Relaxed structures: P31c Si3N4(10-10) on P21/c Ba3P14(010)

3 cells of Si3N4(10-10) on 2 of Ba3P14(010), with [1-21-3] along [101]; the film is strained by +4.7% and −4.4% in the plane and −0.3% along its normal. The learned potential PET-MAD placed the film on the substrate, for up to three pairs of terminations. DFT then relaxed up to 6 Å on each side of the interface, with the rest of the substrate held and the rest of the film rigid, and the same atoms of each slab alone.

The interface (18 Ba, 144 N, 84 P and 108 Si atoms), relaxed in r2SCAN+rVV10:
354
Lattice="-0.0787 9.9853 0 -13.0729 0 0 0 0 53.76" pbc="T T F"
P -8.81 3.497 6.646
P -2.274 3.497 6.646
P -7.319 2.147 7.531
P -0.783 2.147 7.531
P -8.54 0.358 7.878
P -2.003 0.358 7.878
P -10.328 3.337 8.137
P -3.791 3.337 8.137
Ba -8.1 5.82 8.658
Ba -1.563 5.82 8.658
P -10.135 1.266 8.973
P -3.598 1.266 8.973
P -7.134 3.013 9.571
P -0.597 3.013 9.571
P -9.216 2.959 10.146
P -2.679 2.959 10.146
Ba -6.538 0.029 10.383
Ba -0.002 0.029 10.383
P -10.553 6.875 10.429
P -4.016 6.875 10.429
P -12.575 6.824 11.135
P -6.038 6.824 11.135
P -9.506 8.584 11.425
P -2.97 8.584 11.425
P -9.251 6.453 12.227
P -2.715 6.453 12.227
Ba -11.731 3.729 12.304
Ba -5.194 3.729 12.304
P -10.969 9.506 12.707
P -4.432 9.506 12.707
P -12.194 7.731 13.111
P -5.657 7.731 13.111
P -7.348 1.393 13.246
P -0.811 1.393 13.246
P -10.655 6.385 13.879
P -4.119 6.385 13.879
P -8.886 2.739 14.014
P -2.35 2.739 14.014
P -7.661 4.513 14.419
P -1.125 4.513 14.419
P -12.484 1.471 14.888
P -5.948 1.471 14.888
Ba -8.516 8.749 14.851
Ba -1.979 8.749 14.851
P -12.752 3.589 15.708
P -6.215 3.589 15.708
P -9.248 1.83 15.984
P -2.711 1.83 15.984
P -7.223 1.869 16.703
P -0.686 1.869 16.703
Ba -9.844 4.993 16.811
Ba -3.308 4.993 16.811
P -12.465 8.117 16.919
P -5.929 8.117 16.919
P -10.44 8.155 17.639
P -3.904 8.155 17.639
P -6.936 6.396 17.914
P -0.4 6.396 17.914
P -7.204 8.515 18.735
P -0.667 8.515 18.735
Ba -11.172 1.236 18.771
Ba -4.636 1.236 18.771
P -12.027 5.472 19.204
P -5.49 5.472 19.204
P -10.802 7.247 19.608
P -4.265 7.247 19.608
P -9.033 3.6 19.743
P -2.496 3.6 19.743
P -12.34 8.593 20.376
P -5.804 8.593 20.376
P -7.494 2.254 20.511
P -0.958 2.254 20.511
P -8.762 0.499 20.909
P -2.205 0.465 20.889
Ba -1.266 6.11 21.273
P -3.902 3.526 21.415
P -10.439 3.575 21.373
Ba -7.993 6.224 21.381
P -3.642 1.369 22.214
P -10.178 1.461 22.214
P -0.584 3.133 22.505
P -7.132 3.19 22.49
Ba -12.973 0.068 23.142
P -2.612 3.07 23.237
P -9.172 3.183 23.222
P -3.584 7.11 23.186
Ba -6.803 0.119 23.341
P -5.681 7.038 23.58
P -9.336 7.696 24.505
P -11.584 7.558 24.701
P -2.434 5.952 24.828
P -2.57 8.166 24.825
P -11.224 1.134 25.64
P -5.633 6.889 25.718
P -8.986 0.955 25.828
P -4.252 5.199 25.807
P -12.208 9.202 25.979
P -4.248 8.589 26.11
P -8.435 8.748 26.149
Ba -11.664 4.925 26.729
Ba -3.622 1.658 27.13
P -9.406 7.406 27.733
Si -8.734 1.815 27.949
Si -4.351 5.37 28.018
Si -13.004 8.651 27.957
N -1.521 7.912 28.214
Si -3.214 8.299 28.155
N -5.915 4.742 28.449
N -10.21 1.315 28.678
N -12.34 3.199 28.65
N -8.378 3.428 28.682
N -8.222 6.526 28.692
N -7.906 0.492 28.813
N -3.648 3.934 28.787
Si -7.531 4.955 28.752
N -3.902 6.815 28.831
N -12.349 7.173 28.803
N -3.607 9.77 28.836
N -12.71 0.112 28.852
N -5.567 1.87 28.95
Si -11.834 1.65 28.98
N -9.938 8.385 29.08
N -1.171 5.082 29.199
Si -0.875 6.74 29.346
Si -5.205 3.406 29.386
Si -9.419 0.021 29.471
Si -6.646 0.959 29.851
Si -0.115 3.85 29.941
Si -2.496 4.313 29.974
Si -11.178 7.548 29.981
Si -8.604 6.624 30.422
Si -4.174 9.865 30.416
Si -8.453 3.314 30.452
N -1.539 3.002 30.612
Si -4.046 6.809 30.564
Si -12.828 9.974 30.571
N -7.748 4.997 30.664
N -10.254 6.249 30.699
N -5.897 9.633 30.667
N -12.041 1.521 30.8
N -9.636 0.327 31.148
N -7.497 2.03 31.059
N -9.995 3.31 31.117
N -5.347 3.724 31.093
N -3.221 5.394 31.13
N -5.674 6.671 31.064
N -1.071 7.103 31.064
N -3.552 8.351 31.131
N -11.899 8.621 31.123
N -12.44 4.778 31.233
N -1.327 9.984 31.171
N -3.639 1.341 31.312
N -8.057 7.968 31.341
Si -1.928 1.576 31.561
Si -10.591 1.732 31.635
Si -10.762 4.816 31.576
Si -6.218 5.121 31.604
Si -6.345 8.214 31.572
Si -1.96 8.461 31.687
Si -4.577 2.554 32.142
Si -0.289 5.961 32.137
Si -8.977 9.203 32.199
Si -7.353 1.754 32.759
Si -3.029 5.079 32.801
Si -11.763 8.394 32.816
N -7.827 0.134 33.179
N -5.707 1.836 33.197
N -3.51 3.46 33.167
N -1.372 5.175 33.196
N -12.265 6.792 33.187
N -10.107 8.454 33.215
N -1.565 1.549 33.275
N -10.349 4.844 33.261
N -6.267 5.263 33.331
N -5.993 8.185 33.275
N -10.566 1.916 33.36
N -1.867 8.566 33.403
N -8.052 3.092 33.664
N -3.721 6.42 33.664
N -12.462 9.749 33.664
Si -0.986 0.025 33.932
Si -9.728 3.353 33.932
Si -5.396 6.681 33.932
Si -2.591 2.505 34.304
Si -11.333 5.833 34.304
Si -7.001 9.161 34.304
Si -11.295 0.844 34.505
Si -6.964 4.173 34.505
Si -2.632 7.501 34.505
Si -5.358 1.687 34.879
Si -1.027 5.015 34.879
Si -9.768 8.344 34.879
N -3.682 1.425 35.145
N -12.424 4.754 35.145
N -8.092 8.082 35.145
N -6.16 0.239 35.438
N -1.829 3.567 35.438
N -10.57 6.896 35.438
N -5.942 3.197 35.518
N -1.611 6.525 35.518
N -10.352 9.854 35.518
N -1.353 0.172 35.61
N -10.094 3.501 35.61
N -5.763 6.829 35.61
N -12.219 1.788 35.658
N -7.888 5.117 35.658
N -3.557 8.445 35.658
Si -3.005 0.088 36.037
Si -11.746 3.416 36.037
Si -7.415 6.745 36.037
Si -0.234 0.892 36.663
Si -8.975 4.221 36.663
Si -4.644 7.549 36.663
Si -6.208 0.101 37.165
Si -6.339 3.18 37.205
Si -1.877 3.429 37.165
Si -2.008 6.508 37.205
Si -10.618 6.758 37.165
Si -10.749 9.837 37.205
N -8.036 2.971 37.451
N -3.704 6.3 37.451
N -12.446 9.628 37.451
N -5.627 1.652 37.708
N -0.994 2.03 37.748
N -1.296 4.98 37.708
N -9.735 5.359 37.748
N -10.037 8.309 37.708
N -5.404 8.687 37.748
N -3.16 0.365 37.752
N -3.459 3.316 37.79
N -11.902 3.693 37.752
N -12.201 6.644 37.79
N -7.57 7.022 37.752
N -7.869 9.973 37.79
N -10.203 1.306 38.042
N -5.871 4.635 38.042
N -1.54 7.963 38.042
Si -8.506 1.517 38.286
Si -4.044 1.765 38.33
Si -4.174 4.845 38.286
Si -12.786 5.094 38.33
Si -12.916 8.174 38.286
Si -8.454 8.422 38.33
Si -11.139 2.556 38.835
Si -6.808 5.884 38.835
Si -2.477 9.213 38.835
Si -0.84 1.752 39.461
Si -9.581 5.08 39.461
Si -5.25 8.409 39.461
N -1.313 0.126 39.842
N -10.055 3.454 39.842
N -5.724 6.782 39.842
N -12.261 1.837 39.887
N -7.93 5.165 39.887
N -3.598 8.494 39.887
N -8.107 1.532 39.972
N -3.776 4.86 39.972
N -12.517 8.189 39.972
N -3.996 1.908 40.057
N -12.738 5.236 40.057
N -8.406 8.565 40.057
N -1.516 3.092 40.349
N -10.257 6.42 40.349
N -5.926 9.749 40.349
Si -7.523 0.025 40.617
Si -3.192 3.353 40.617
Si -11.933 6.681 40.617
Si -9.128 2.505 40.99
Si -4.796 5.833 40.99
Si -0.465 9.161 40.99
Si -4.758 0.844 41.19
Si -0.427 4.173 41.19
Si -9.169 7.501 41.19
Si -11.895 1.687 41.565
Si -7.563 5.015 41.565
Si -3.232 8.344 41.565
N -10.218 1.425 41.831
N -5.887 4.754 41.831
N -1.556 8.082 41.831
N -12.697 0.239 42.123
N -8.365 3.567 42.123
N -4.034 6.896 42.123
N -12.479 3.197 42.204
N -8.147 6.525 42.204
N -3.816 9.854 42.204
N -7.856 0.169 42.291
N -5.681 1.805 42.279
N -3.524 3.498 42.291
N -1.35 5.134 42.279
N -12.266 6.826 42.291
N -10.091 8.462 42.279
Si -9.512 0.073 42.67
Si -5.18 3.401 42.67
Si -0.849 6.73 42.67
Si -6.733 0.931 43.326
Si -2.401 4.26 43.326
Si -11.143 7.588 43.326
Si -12.75 0.106 43.838
Si -8.418 3.434 43.838
Si -4.087 6.763 43.838
Si -12.837 3.235 43.938
Si -8.505 6.563 43.938
Si -4.174 9.892 43.938
N -1.468 3.122 44.245
N -10.21 6.451 44.245
N -5.878 9.779 44.245
N -12.149 1.656 44.346
N -7.818 4.984 44.346
N -3.486 8.313 44.346
N -9.686 0.315 44.355
N -7.494 2.059 44.379
N -5.354 3.643 44.355
N -3.162 5.388 44.379
N -1.023 6.972 44.355
N -11.904 8.716 44.379
N -9.856 3.201 44.696
N -5.525 6.529 44.696
N -1.193 9.857 44.696
N -3.629 1.313 44.855
Si -10.554 1.687 44.856
N -12.371 4.642 44.855
Si -6.223 5.016 44.856
N -8.039 7.97 44.855
Si -1.891 8.344 44.856
Si -4.612 2.565 45.502
Si -0.281 5.893 45.502
Si -9.023 9.222 45.502
Si -2.214 2.205 45.566
Si -10.955 5.533 45.566
Si -6.624 8.862 45.566
Si -7.353 1.639 46.057
Si -3.021 4.968 46.057
Si -11.762 8.296 46.057
N -7.672 0.044 46.279
N -3.34 3.373 46.279
N -12.082 6.701 46.279
Si -0.967 0.075 46.496
Si -9.708 3.404 46.496
Si -5.377 6.732 46.496
N -10.544 1.813 46.666
N -5.826 2.257 46.67
N -6.213 5.141 46.666
N -1.494 5.586 46.67
N -1.882 8.47 46.666
N -10.236 8.914 46.67
N -1.365 1.592 46.839
N -10.106 4.921 46.839
N -5.775 8.249 46.839
N -8.159 2.888 47.028
N -3.827 6.216 47.028
N -12.569 9.545 47.028
Si -11.005 0.318 47.135
Si -6.673 3.647 47.135
Si -2.342 6.975 47.135

The strained slab of P31c Si3N4(10-10) alone (144 N and 108 Si atoms), relaxed in r2SCAN+rVV10:
252
Lattice="-0.0787 9.9853 0 -13.0729 0 0 0 0 32" pbc="T T F"
Si -8.876 1.966 6.591
Si -4.544 5.295 6.591
Si -0.213 8.623 6.591
N -10.359 1.217 6.716
N -6.027 4.545 6.716
N -1.696 7.874 6.716
N -12.314 3.235 6.889
N -7.983 6.564 6.889
N -3.651 9.892 6.889
N -12.754 0.132 7.063
N -8.03 0.573 7.067
N -8.422 3.461 7.063
N -3.699 3.902 7.068
N -4.091 6.789 7.063
N -12.441 7.23 7.068
Si -11.918 1.716 7.242
Si -7.587 5.044 7.242
Si -3.255 8.373 7.242
N -5.551 1.692 7.459
N -1.22 5.02 7.459
N -9.962 8.348 7.459
Si -5.223 3.289 7.683
Si -0.892 6.617 7.683
Si -9.634 9.946 7.683
Si -4.418 0.526 8.162
Si -6.821 0.88 8.239
Si -0.087 3.855 8.162
Si -2.489 4.208 8.239
Si -8.829 7.183 8.162
Si -11.231 7.537 8.239
N -1.496 2.96 8.877
Si -8.431 3.319 8.874
N -10.237 6.289 8.877
Si -4.099 6.647 8.875
N -5.906 9.617 8.877
Si -12.841 9.976 8.875
N -12.055 1.508 9.031
N -7.724 4.836 9.031
N -3.393 8.164 9.031
N -9.694 0.378 9.367
N -7.555 1.957 9.397
N -10.021 3.299 9.393
N -5.362 3.707 9.367
N -3.223 5.285 9.397
N -5.69 6.628 9.393
N -1.031 7.035 9.367
N -11.965 8.613 9.397
N -1.358 9.956 9.393
N -3.67 1.451 9.473
N -12.411 4.78 9.473
N -8.08 8.108 9.473
Si -1.966 1.549 9.786
Si -10.707 4.878 9.786
Si -6.376 8.207 9.786
Si -10.624 1.754 9.904
Si -6.292 5.082 9.904
Si -1.961 8.411 9.904
Si -4.595 2.577 10.418
Si -0.264 5.905 10.418
Si -9.005 9.233 10.418
Si -7.366 1.717 11.078
Si -3.034 5.045 11.078
Si -11.776 8.374 11.078
N -7.872 0.122 11.468
N -1.617 1.51 11.51
N -5.71 1.808 11.46
N -3.54 3.451 11.468
N -10.359 4.838 11.51
N -1.378 5.136 11.46
N -12.282 6.779 11.468
N -6.027 8.166 11.51
N -10.12 8.464 11.46
N -10.598 1.904 11.623
N -6.267 5.233 11.623
N -1.935 8.561 11.623
N -8.071 3.074 11.921
N -3.739 6.403 11.921
N -12.481 9.731 11.921
Si -1.005 0.007 12.189
Si -9.746 3.336 12.189
Si -5.415 6.664 12.189
Si -2.61 2.487 12.561
Si -11.351 5.815 12.561
Si -7.02 9.144 12.561
Si -11.313 0.827 12.762
Si -6.982 4.155 12.762
Si -2.651 7.484 12.762
Si -5.377 1.669 13.136
Si -1.045 4.998 13.136
Si -9.787 8.326 13.136
N -3.7 1.408 13.402
N -12.442 4.736 13.402
N -8.111 8.065 13.402
N -6.179 0.222 13.695
N -1.847 3.55 13.695
N -10.589 6.878 13.695
N -5.961 3.179 13.775
N -1.629 6.508 13.775
N -10.371 9.836 13.775
N -1.371 0.155 13.867
N -12.238 1.771 13.915
N -10.113 3.483 13.867
N -7.906 5.099 13.915
N -5.782 6.812 13.867
N -3.575 8.428 13.915
Si -3.023 0.07 14.294
Si -11.765 3.398 14.294
Si -7.433 6.727 14.294
Si -0.252 0.875 14.921
Si -8.994 4.203 14.921
Si -4.662 7.532 14.921
Si -6.227 0.083 15.422
Si -1.895 3.412 15.422
Si -10.637 6.74 15.422
Si -6.357 3.163 15.462
Si -2.026 6.491 15.462
Si -10.768 9.819 15.462
N -8.054 2.954 15.708
N -3.723 6.282 15.708
N -12.464 9.61 15.708
N -3.179 0.348 16.009
N -5.645 1.634 15.965
N -1.012 2.013 16.005
N -3.478 3.299 16.048
N -11.92 3.676 16.009
N -1.314 4.963 15.965
N -9.754 5.341 16.005
N -12.219 6.627 16.048
N -7.589 7.005 16.009
N -10.056 8.291 15.965
N -5.422 8.67 16.005
N -7.888 9.955 16.048
N -10.221 1.289 16.299
N -5.89 4.617 16.299
N -1.558 7.946 16.299
Si -8.524 1.499 16.543
Si -4.193 4.827 16.543
Si -12.934 8.156 16.543
Si -4.063 1.748 16.587
Si -12.804 5.076 16.587
Si -8.473 8.405 16.587
Si -11.158 2.538 17.092
Si -6.827 5.867 17.092
Si -2.495 9.195 17.092
Si -0.859 1.734 17.718
Si -9.6 5.063 17.718
Si -5.269 8.391 17.718
N -1.332 0.108 18.099
N -12.279 1.819 18.144
N -10.073 3.436 18.099
N -7.948 5.148 18.144
N -5.742 6.765 18.099
N -3.617 8.476 18.144
N -8.126 1.514 18.229
N -3.794 4.843 18.229
N -12.536 8.171 18.229
N -4.015 1.89 18.314
N -12.756 5.219 18.314
N -8.425 8.547 18.314
N -1.534 3.074 18.607
N -10.276 6.403 18.607
N -5.944 9.731 18.607
Si -7.541 0.007 18.875
Si -3.21 3.336 18.875
Si -11.951 6.664 18.875
Si -9.146 2.487 19.247
Si -4.815 5.815 19.247
Si -0.483 9.144 19.247
Si -4.777 0.827 19.447
Si -0.446 4.155 19.447
Si -9.187 7.484 19.447
Si -11.913 1.669 19.822
Si -7.582 4.998 19.822
Si -3.251 8.326 19.822
N -10.237 1.408 20.088
N -5.906 4.736 20.088
N -1.574 8.065 20.088
N -12.715 0.222 20.38
N -8.384 3.55 20.38
N -4.053 6.878 20.38
N -7.874 0.152 20.548
N -5.7 1.788 20.536
N -12.497 3.179 20.461
N -3.543 3.48 20.548
N -1.368 5.116 20.536
N -8.166 6.508 20.461
N -12.284 6.809 20.548
N -10.11 8.445 20.536
N -3.834 9.836 20.461
Si -9.53 0.055 20.928
Si -5.199 3.384 20.928
Si -0.867 6.712 20.928
Si -6.751 0.914 21.583
Si -2.42 4.242 21.583
Si -11.161 7.571 21.583
Si -12.768 0.088 22.095
Si -8.437 3.417 22.095
Si -4.105 6.745 22.095
Si -12.855 3.217 22.195
Si -8.524 6.546 22.195
Si -4.192 9.874 22.195
N -1.487 3.105 22.502
N -10.228 6.433 22.502
N -5.897 9.761 22.502
N -9.704 0.298 22.613
N -12.167 1.638 22.603
N -7.512 2.042 22.636
N -5.373 3.626 22.613
N -7.836 4.967 22.603
N -3.181 5.37 22.636
N -1.041 6.955 22.613
N -3.505 8.295 22.603
N -11.922 8.699 22.636
N -9.875 3.183 22.953
N -5.543 6.512 22.953
N -1.212 9.84 22.953
N -3.648 1.296 23.112
Si -10.572 1.669 23.113
N -12.389 4.624 23.112
Si -6.241 4.998 23.113
N -8.058 7.953 23.112
Si -1.91 8.326 23.113
Si -2.232 2.187 23.824
Si -4.631 2.547 23.759
Si -10.974 5.516 23.824
Si -0.299 5.875 23.759
Si -6.642 8.844 23.824
Si -9.041 9.204 23.759
Si -7.371 1.622 24.314
Si -3.04 4.95 24.314
Si -11.781 8.279 24.314
N -7.69 0.027 24.537
N -3.359 3.355 24.537
N -12.1 6.684 24.537
Si -0.985 0.058 24.754
Si -9.727 3.386 24.754
Si -5.395 6.715 24.754
N -10.563 1.795 24.923
N -5.844 2.24 24.927
N -6.232 5.124 24.923
N -1.513 5.568 24.927
N -1.9 8.452 24.923
N -10.254 8.897 24.927
N -1.383 1.575 25.097
N -10.124 4.903 25.097
N -5.793 8.232 25.097
N -8.177 2.871 25.285
N -3.846 6.199 25.285
N -12.587 9.527 25.285
Si -11.023 0.301 25.392
Si -6.692 3.629 25.392
Si -2.361 6.958 25.392

The interface (18 Ba, 144 N, 84 P and 108 Si atoms), relaxed in r2SCAN+rVV10:
354
Lattice="-0.0787 9.9853 0 -13.0729 0 0 0 0 56" pbc="T T F"
P -8.81 3.497 7.481
P -2.274 3.497 7.481
P -7.319 2.147 8.366
P -0.783 2.147 8.366
P -8.54 0.358 8.713
P -2.003 0.358 8.713
P -10.328 3.337 8.972
P -3.791 3.337 8.972
Ba -8.1 5.82 9.492
Ba -1.563 5.82 9.492
P -10.135 1.266 9.808
P -3.598 1.266 9.808
P -7.134 3.013 10.405
P -0.597 3.013 10.405
P -9.216 2.959 10.98
P -2.679 2.959 10.98
Ba -6.538 0.029 11.217
Ba -0.002 0.029 11.217
P -10.553 6.875 11.264
P -4.016 6.875 11.264
P -12.575 6.824 11.969
P -6.038 6.824 11.969
P -9.506 8.584 12.26
P -2.97 8.584 12.26
Ba -11.731 3.729 13.139
Ba -5.194 3.729 13.139
P -9.251 6.453 13.062
P -2.715 6.453 13.062
P -10.969 9.506 13.541
P -4.432 9.506 13.541
P -12.194 7.731 13.946
P -5.657 7.731 13.946
P -7.348 1.393 14.081
P -0.811 1.393 14.081
P -10.655 6.385 14.714
P -4.119 6.385 14.714
P -8.886 2.739 14.849
P -2.35 2.739 14.849
P -7.661 4.513 15.254
P -1.125 4.513 15.254
P -12.484 1.471 15.722
P -5.948 1.471 15.722
Ba -8.516 8.749 15.686
Ba -1.979 8.749 15.686
P -12.752 3.589 16.543
P -6.215 3.589 16.543
P -9.248 1.83 16.819
P -2.711 1.83 16.819
P -7.223 1.869 17.538
P -0.686 1.869 17.538
Ba -9.844 4.993 17.646
Ba -3.308 4.993 17.646
P -12.465 8.117 17.754
P -5.929 8.117 17.754
P -10.44 8.155 18.473
P -3.904 8.155 18.473
P -6.936 6.396 18.749
P -0.4 6.396 18.749
Ba -11.172 1.236 19.606
Ba -4.636 1.236 19.606
P -7.204 8.515 19.57
P -0.667 8.515 19.57
P -12.027 5.472 20.038
P -5.49 5.472 20.038
P -10.802 7.247 20.443
P -4.265 7.247 20.443
P -9.033 3.6 20.578
P -2.496 3.6 20.578
P -12.34 8.593 21.211
P -5.804 8.593 21.211
P -7.494 2.254 21.346
P -0.958 2.254 21.346
P -2.244 0.518 21.79
P -8.658 0.529 22.037
P -3.892 3.584 22.218
Ba -1.486 6.244 22.157
Ba -8.034 6.408 22.23
P -10.387 3.642 22.253
P -3.691 1.476 23.08
P -10.125 1.579 23.168
P -0.584 3.166 23.312
P -7.005 3.252 23.3
Ba -13.029 9.921 23.944
P -2.6 3.163 24.047
P -8.981 3.428 24.01
P -10.758 7.158 24.043
P -4.338 7.68 24.389
P -12.771 6.808 24.9
P -6.416 7.598 25.13
P -3.293 9.377 25.346
P -9.757 8.225 25.605
Ba -11.557 4.008 25.695
Ba -8.039 0.844 25.826
Ba -4.966 4.426 26.062
P -2.888 7.34 26.097
P -11.226 9.567 26.498
P -12.756 8.057 26.686
P -4.792 0.134 26.753
P -9.541 6.542 27.048
P -5.913 8.19 27.154
P -4.183 7.085 27.832
N -12.366 3.725 28.138
P -11.437 7.028 28.112
N -3.968 0.297 28.217
N -4.205 3.256 28.313
N -8.444 6.886 28.34
N -8.442 9.826 28.318
N -10.156 1.983 28.361
N -6.217 5.083 28.37
N -1.706 8.727 28.727
Si -11.57 2.525 28.946
N -1.115 5.807 28.857
Si -7.815 8.432 28.884
Si -4.361 1.777 29.049
Si -12.621 5.153 28.955
Si -7.602 5.562 29.024
Si -3.299 8.874 28.983
Si -9.328 0.847 29.306
Si -5.093 4.234 29.386
Si -1.063 7.483 29.587
Si -6.515 1.754 30.121
Si -11.151 8.323 30.079
Si -2.209 5.232 30.181
N -8.256 1.652 30.422
N -12.291 2.064 30.442
N -3.962 5.088 30.401
N -10.568 9.928 30.35
N -12.786 8.177 30.479
N -3.59 1.59 30.646
N -6.125 3.401 30.567
N -8.138 5.309 30.586
N -7.785 8.173 30.614
N -3.859 8.729 30.617
N -12.209 4.909 30.652
N -1.64 3.724 30.886
N -1.921 6.752 30.89
N -10.384 7.064 30.998
N -6.013 0.41 31.124
Si -13.038 3.469 31.201
Si -4.352 0.191 31.331
Si -8.725 6.824 31.255
Si -11.4 0.951 31.507
Si -7.095 4.309 31.628
Si -2.78 2.685 31.73
Si -2.907 7.784 31.739
Si -11.507 5.976 31.81
Si -7.171 9.298 31.839
Si -8.665 1.802 32.103
Si -4.366 5.197 32.111
Si -0.07 8.449 32.162
N -10.345 2.051 32.392
N -6.047 5.428 32.43
N -1.718 8.801 32.505
N -7.907 3.26 32.727
N -12.294 9.918 32.677
N -8.152 0.285 32.808
N -3.739 3.708 32.776
N -3.722 6.682 32.776
N -12.516 6.964 32.822
N -1.865 1.747 32.92
N -12.693 3.284 32.874
N -8.373 6.663 32.916
N -3.959 0.009 32.973
N -10.583 5.021 32.951
N -6.268 8.363 32.988
Si -11.038 3.379 33.312
Si -6.713 6.742 33.345
Si -2.308 0.14 33.362
Si -0.768 2.617 33.942
Si -9.512 5.935 33.961
Si -5.181 9.261 33.984
Si -12.193 0.075 34.458
Si -7.731 0.324 34.497
Si -7.861 3.404 34.458
Si -3.399 3.653 34.497
Si -3.53 6.732 34.458
Si -12.141 6.981 34.497
N -6.034 0.533 34.743
N -1.703 3.862 34.743
N -10.444 7.19 34.743
N -13.076 1.474 35.04
N -8.443 1.852 35
N -10.909 3.139 35.044
N -8.744 4.802 35.04
N -4.111 5.181 35
N -6.578 6.468 35.044
N -4.413 8.131 35.04
N -12.853 8.509 35
N -2.247 9.796 35.044
N -10.61 0.188 35.083
N -6.279 3.517 35.083
N -1.947 6.845 35.083
N -3.867 2.198 35.334
N -12.608 5.526 35.334
N -8.277 8.855 35.334
Si -10.025 1.739 35.622
Si -5.564 1.988 35.578
Si -5.694 5.067 35.622
Si -1.232 5.316 35.578
Si -1.362 8.396 35.622
Si -9.974 8.645 35.578
Si -2.93 0.948 36.127
Si -11.672 4.277 36.127
Si -7.34 7.605 36.127
Si -0.157 1.752 36.753
Si -8.898 5.081 36.753
Si -4.567 8.409 36.753
N -4.014 0.05 37.135
N -12.756 3.379 37.135
N -8.425 6.707 37.135
N -1.809 1.667 37.179
N -10.55 4.996 37.179
N -6.219 8.324 37.179
N -10.073 1.596 37.349
N -5.962 1.972 37.264
N -5.742 4.925 37.349
N -1.631 5.301 37.264
N -1.41 8.253 37.349
N -10.372 8.629 37.264
N -12.554 0.413 37.642
N -8.222 3.741 37.642
N -3.891 7.069 37.642
Si -10.878 0.151 37.91
Si -6.547 3.48 37.91
Si -2.215 6.808 37.91
Si -4.942 1 38.282
Si -0.61 4.328 38.282
Si -9.352 7.657 38.282
Si -9.311 2.66 38.482
Si -4.98 5.988 38.482
Si -0.648 9.317 38.482
Si -2.175 1.817 38.857
Si -10.916 5.146 38.857
Si -6.585 8.474 38.857
N -3.851 2.079 39.123
N -12.593 5.407 39.123
N -8.261 8.736 39.123
N -1.373 3.265 39.415
N -10.114 6.594 39.415
N -5.783 9.922 39.415
N -1.591 0.307 39.496
N -10.332 3.636 39.496
N -6.001 6.964 39.496
N -10.512 0.003 39.588
N -8.387 1.716 39.636
N -6.18 3.332 39.588
N -4.055 5.044 39.636
N -1.849 6.66 39.588
N -12.797 8.373 39.636
Si -8.86 0.088 40.015
Si -4.528 3.417 40.015
Si -0.197 6.745 40.015
Si -7.299 2.612 40.641
Si -2.968 5.94 40.641
Si -11.71 9.269 40.641
Si -5.656 0.075 41.143
Si -1.325 3.404 41.143
Si -10.066 6.732 41.143
Si -1.194 0.324 41.183
Si -9.936 3.653 41.183
Si -5.604 6.981 41.183
N -12.57 0.533 41.428
N -8.239 3.862 41.428
N -3.908 7.19 41.428
N -6.539 1.474 41.725
N -1.906 1.852 41.685
N -4.373 3.139 41.729
N -2.208 4.802 41.725
N -10.648 5.181 41.685
N -13.114 6.468 41.729
N -10.949 8.131 41.725
N -6.316 8.509 41.685
N -8.783 9.796 41.729
N -4.074 0.188 41.768
N -12.815 3.517 41.768
N -8.484 6.845 41.768
N -10.403 2.198 42.019
N -6.072 5.526 42.019
N -1.741 8.855 42.019
Si -3.489 1.739 42.308
Si -12.1 1.988 42.264
Si -12.23 5.067 42.308
Si -7.769 5.316 42.264
Si -7.899 8.396 42.308
Si -3.438 8.645 42.264
Si -9.467 0.948 42.812
Si -5.135 4.277 42.812
Si -0.804 7.605 42.812
Si -6.71 1.739 43.425
Si -2.378 5.068 43.425
Si -11.12 8.396 43.425
N -10.562 0.038 43.794
N -6.231 3.366 43.794
N -1.9 6.695 43.794
N -8.354 1.645 43.875
N -4.022 4.974 43.875
N -12.764 8.302 43.875
N -3.535 1.609 44.046
N -12.486 1.99 43.954
N -12.277 4.938 44.046
N -8.155 5.318 43.954
N -7.945 8.266 44.046
N -3.824 8.646 43.954
N -6.041 0.395 44.296
N -1.709 3.723 44.296
N -10.451 7.052 44.296
Si -4.384 0.171 44.568
Si -0.052 3.499 44.568
Si -8.794 6.827 44.568
Si -11.491 0.958 44.936
Si -7.159 4.287 44.936
Si -2.828 7.615 44.936
Si -2.745 2.653 45.222
Si -11.487 5.981 45.222
Si -7.155 9.31 45.222
Si -8.665 1.782 45.562
Si -4.334 5.11 45.562
Si -13.075 8.439 45.562
N -10.37 2.035 45.794
N -6.038 5.364 45.794
N -1.707 8.692 45.794
N -7.847 3.215 46.06
N -3.516 6.543 46.06
N -12.257 9.872 46.06
N -4.026 0.102 46.239
N -12.768 3.43 46.239
N -8.437 6.758 46.239
Si -2.37 0.105 46.338
N -8.037 0.332 46.265
N -1.72 1.631 46.27
Si -11.112 3.433 46.338
N -3.706 3.66 46.265
N -10.462 4.959 46.27
Si -6.78 6.762 46.338
N -12.448 6.989 46.265
N -6.13 8.287 46.27
Si -0.643 2.55 47.472
Si -9.385 5.878 47.472
Si -5.053 9.207 47.472
Si -12.351 0.13 47.792
Si -8.02 3.458 47.792
Si -3.688 6.787 47.792
Si -7.404 0.762 47.857
Si -3.072 4.09 47.857
Si -11.814 7.419 47.857
N -5.977 0.211 48.319
N -12.565 1.654 48.271
N -1.645 3.54 48.319
N -8.233 4.982 48.271
N -10.387 6.868 48.319
N -3.902 8.311 48.271
N -8.264 2.015 48.485
N -3.932 5.344 48.485
N -12.674 8.672 48.485
